Relaxed surfaces of LuWO4 (P2/c)

Miller indices refer to the conventional cell with roughly a = 5.0 Å, b = 5.4 Å, c = 5.2 Å, beta = 96.9°. A slab's termination, or an adsorbate's site, needn't be the most stable one. Unless it was free, the lattice is the bulk crystal's, which may come from another functional.

A (010) slab with H added as an adsorbate (1 H, 4 Lu, 16 O and 4 W atoms, net moment 1 μB), relaxed in r2SCAN+U with the first 8 atoms held:
25
Lattice="5.0697 0 0 -0.5708 5.1831 0 0 0 25.0987" pbc="T T F"
O 1.138 2.742 6.37
O 3.071 5.035 6.37
Lu 4.926 1.296 7.335
W 2.105 3.888 7.429
O 3.448 2.708 8.161
O 0.762 5.068 8.16
O 3.759 0.133 9.004
O 1.022 2.461 9.004
W 2.387 1.292 9.669
Lu 4.634 3.885 10.042
O 1.187 0.487 10.839
O 3.576 2.104 10.854
O 0.879 3.104 11.77
O 3.334 4.657 11.756
Lu 4.913 1.286 12.561
W 2.127 3.841 12.931
O 3.453 2.65 13.648
O 0.792 5.112 13.604
O 3.786 0.056 14.353
O 1.032 2.565 14.396
W 2.316 1.194 15.042
Lu -0.399 3.922 15.254
O 1.391 0.15 16.297
O 3.372 2.508 16.358
H 3.235 2.321 17.289

A (010) slab (4 Lu, 16 O and 4 W atoms), relaxed in r2SCAN+U with the first 8 atoms held:
24
Lattice="5.0697 0 0 -0.5708 5.1831 0 0 0 25.0987" pbc="T T F"
O 1.138 2.742 6.37
O 3.071 5.035 6.37
Lu 4.926 1.296 7.335
W 2.105 3.888 7.429
O 3.448 2.708 8.161
O 0.762 5.068 8.16
O 3.759 0.133 9.004
O 1.022 2.461 9.004
W 2.391 1.297 9.673
Lu 4.64 3.888 10.039
O 1.193 0.478 10.841
O 3.59 2.116 10.841
O 0.908 3.069 11.757
O 3.305 4.707 11.757
Lu -0.143 1.297 12.56
W 2.106 3.888 12.925
O 3.475 2.724 13.594
O 0.737 5.052 13.593
O 3.735 0.116 14.439
O 1.049 2.477 14.438
W 2.392 1.297 15.17
Lu -0.429 3.888 15.264
O 1.426 0.151 16.228
O 3.361 2.442 16.229
